Relaxed structures: In0.0625Al0.9375Sb/In0.25Ga0.75As0.1875Sb0.8125 on In0.0625Al0.9375Sb(001)

Each layer is strained to the substrate's lattice, and an alloy is one quasirandom cell.

Bulk In0.25Ga0.75As0.1875Sb0.8125, strained in its (001) plane (3 As, 12 Ga, 4 In and 13 Sb atoms), relaxed in r2SCAN+rVV10:
32
Lattice="8.7497 0 0 0 8.7497 0 0 0 12.1462" pbc="T T T"
Ga 4.365 4.527 0.631
Ga -0.001 4.444 0.697
Ga 4.307 8.607 0.734
In 0.088 8.701 0.819
Sb 2.198 4.477 2.168
Sb 6.546 4.5 2.194
As 2.311 8.629 2.247
Sb 6.461 8.641 2.274
In 2.226 2.104 3.703
Ga 2.215 6.632 3.727
In 6.539 2.199 3.825
Ga 6.554 6.568 3.843
Sb 0.029 6.592 5.287
Sb 4.36 6.576 5.312
Sb 0.047 2.157 5.478
Sb 4.337 2.159 5.501
Ga 4.37 4.42 6.833
Ga 0.002 4.44 6.861
Ga 4.293 8.687 6.94
Ga 0.086 8.677 6.955
Sb 2.215 4.486 8.312
As 2.208 8.617 8.327
Sb 6.525 4.406 8.382
Sb 6.545 8.723 8.401
In 2.203 2.096 9.769
Ga 2.293 6.635 9.841
Ga 6.528 2.184 9.881
Ga 6.437 6.575 9.943
Sb 0.02 6.524 11.249
As 4.336 6.6 11.341
Sb 8.687 2.249 11.39
Sb 4.417 2.163 11.472

A superlattice of the two layers (22 Al, 4 As, 17 Ga, 9 In and 44 Sb atoms), relaxed in r2SCAN:
96
Lattice="8.7497 0 0 0 8.7497 0 0 0 36.7756" pbc="T T T"
Al 0.035 4.407 0.803
In -0.001 8.724 0.826
Al 4.347 4.41 0.889
Al 4.375 8.706 0.872
Sb 2.168 4.398 2.414
Sb 6.587 4.399 2.353
Sb 2.258 8.736 2.465
Sb 6.492 8.734 2.462
Al 2.193 2.202 3.938
Al 6.559 2.215 3.914
Al 6.563 6.541 3.953
Al 2.189 6.556 3.975
Sb 4.382 2.203 5.463
Sb 8.745 2.19 5.456
Sb 4.381 6.552 5.486
Sb 8.745 6.563 5.485
Al 4.378 0.007 6.994
Al 8.746 0.008 7
Al 4.376 4.372 6.999
Al 8.748 4.371 7.003
Sb 2.187 0.002 8.53
Sb 6.562 0.002 8.533
Sb 2.197 4.375 8.519
Sb 6.552 4.375 8.521
Al 6.548 2.195 10.049
Al 2.198 2.197 10.051
Al 2.198 6.554 10.056
Al 6.549 6.557 10.054
Sb 8.745 2.27 11.539
Sb 4.376 2.179 11.595
Sb 8.745 6.482 11.554
Sb 4.376 6.572 11.607
Al 4.371 0.008 13.15
Al 4.384 4.368 13.113
In 8.749 0.009 13.166
Al 8.735 4.367 13.161
Sb 2.21 4.36 14.642
Sb 6.532 4.359 14.694
Sb 2.277 0.015 14.775
Sb 6.468 0.016 14.772
Al 2.221 6.519 16.197
Al 6.517 6.548 16.229
Al 2.222 2.232 16.252
Al 6.517 2.202 16.29
Sb 0.012 2.267 17.732
Sb 0.008 6.492 17.651
Sb 4.353 6.551 17.788
Sb 4.349 2.187 17.866
Ga 4.378 4.404 19.329
Ga 8.743 4.417 19.265
In 0.101 8.717 19.328
Ga 4.274 8.708 19.358
Sb 2.169 4.461 20.779
Sb 6.579 4.452 20.816
As 2.274 8.651 20.84
Sb 6.483 8.676 20.824
In 2.19 2.105 22.317
Ga 2.206 6.637 22.303
Ga 6.56 6.582 22.385
In 6.576 2.175 22.453
Sb 0.021 6.599 23.858
Sb 4.367 6.581 23.866
Sb 0.052 2.152 24.114
Sb 4.336 2.158 24.072
Ga 4.375 4.425 25.397
Ga 0.002 4.455 25.444
Ga 0.089 8.662 25.544
Ga 4.297 8.686 25.504
Sb 2.221 4.492 26.882
As 2.213 8.612 26.89
Sb 6.527 4.408 26.954
Sb 6.547 8.719 26.965
In 2.204 2.09 28.326
Ga 6.536 2.178 28.441
Ga 2.295 6.644 28.403
Ga 6.442 6.578 28.503
Sb 0.025 6.533 29.812
As 4.337 6.611 29.878
Sb 4.421 2.149 30.017
Sb 8.693 2.238 29.956
Ga 4.36 4.53 31.273
Ga 0.012 4.444 31.39
Ga 4.316 8.596 31.435
In 0.083 8.697 31.55
Sb 2.23 4.478 32.837
Sb 6.52 4.513 32.824
As 2.327 8.623 32.953
Sb 6.449 8.625 33.006
In 2.278 2.115 34.38
Ga 2.244 6.614 34.417
In 6.49 2.245 34.462
Ga 6.526 6.515 34.541
Sb 0.037 6.498 35.923
Sb 0.031 2.264 36.03
Sb 4.352 6.546 36.064
Sb 4.356 2.191 36.23
